Relaxed structures: P-3m1 Ba5Ta4O15(0001) on Fd-3m MgRh2O4(111)

2 cells of Ba5Ta4O15(0001) on 2 of MgRh2O4(111), with [11-20] along [1-10]; the film is strained by +4.3% and +4.3% in the plane and −2.7% along its normal. The learned potential PET-MAD placed the film on the substrate, for up to three pairs of terminations. DFT then relaxed up to 6 Å on each side of the interface, with the rest of the substrate held and the rest of the film rigid, and the same atoms of each slab alone.

The strained slab of P-3m1 Ba5Ta4O15(0001) alone (20 Ba, 60 O and 16 Ta atoms), relaxed in r2SCAN+rVV10:
96
Lattice="-3.0145 5.2213 0 -9.0435 -5.2213 0 0 0 34.56" pbc="T T F"
Ba -7.65 -0.936 6.861
Ba -4.634 4.283 6.862
O -8.914 -3.364 7.081
O -10.943 -0.823 7.083
O -4.915 -0.823 7.082
O -9.114 1.369 7.084
O -3.085 1.368 7.084
O -5.9 1.857 7.083
Ta -10.663 0.802 7.904
Ta -4.634 0.8 7.904
Ba -7.648 2.542 9.006
Ba -1.619 2.542 9.005
O -7.554 -2.601 9.336
O -9.129 -0.19 9.337
O -3.101 -0.19 9.337
O -6.252 -0.031 9.336
O -0.224 -0.031 9.336
O -4.54 2.621 9.336
Ta -7.646 -0.94 10.378
Ta -4.631 4.281 10.378
O -7.645 0.802 11.55
O -1.616 0.802 11.55
O -9.151 -1.811 11.552
O -6.138 -1.809 11.552
Ba -10.659 0.799 11.552
Ba -4.63 0.799 11.552
O -6.137 3.41 11.552
O -3.123 3.412 11.552
Ta -7.645 2.541 12.747
Ta -1.616 2.541 12.747
O -9.209 -3.516 13.764
O -10.652 -0.994 13.751
O -4.623 -0.994 13.751
O -9.098 1.689 13.752
O -6.195 1.705 13.764
O -3.069 1.689 13.752
Ba -7.648 -0.938 13.989
Ba -4.634 4.283 13.989
Ta -10.659 0.801 15.171
Ta -4.63 0.801 15.171
O -7.617 -2.752 15.99
O -6.062 -0.054 15.99
O -9.228 -0.027 16.004
O -3.199 -0.027 16.004
O -4.602 2.47 15.99
O -3.048 5.168 15.99
Ba -4.639 -2.676 16.482
Ba -1.624 2.545 16.482
Ba -7.634 -0.947 18.083
Ba -4.619 4.274 18.083
O -9.075 -3.594 18.56
O -6.21 -3.568 18.575
O -10.686 -0.87 18.574
O -4.657 -0.87 18.574
O -6.06 1.627 18.56
O -3.195 1.653 18.575
Ta -10.658 0.798 19.392
Ta -4.629 0.798 19.392
Ba -7.64 2.537 20.575
Ba -1.611 2.537 20.575
O -7.653 -2.626 20.811
O -9.095 -0.105 20.801
O -6.189 -0.092 20.81
O -3.066 -0.105 20.801
O -0.16 -0.092 20.81
O -4.639 2.595 20.811
Ta -7.643 -0.942 21.817
Ta -4.628 4.279 21.817
O -9.151 -1.811 23.012
O -6.138 -1.809 23.012
Ba -10.659 0.799 23.011
O -7.645 0.802 23.01
Ba -4.63 0.799 23.011
O -1.616 0.802 23.01
O -6.137 3.41 23.012
O -3.123 3.412 23.012
Ta -7.642 2.54 24.195
Ta -1.613 2.54 24.195
O -9.171 -3.432 25.228
O -10.753 -1.022 25.23
O -4.724 -1.022 25.23
O -9.035 1.63 25.229
O -3.006 1.63 25.229
O -6.157 1.789 25.228
Ba -7.641 -0.938 25.561
Ba -4.626 4.283 25.561
Ta -10.657 0.803 26.672
Ta -4.628 0.803 26.672
O -7.363 -2.79 27.483
O -9.386 -0.256 27.479
O -3.357 -0.256 27.479
O -6.179 0.23 27.481
O -0.15 0.23 27.481
O -4.349 2.431 27.483
Ba -7.642 2.546 27.711
Ba -1.613 2.546 27.711
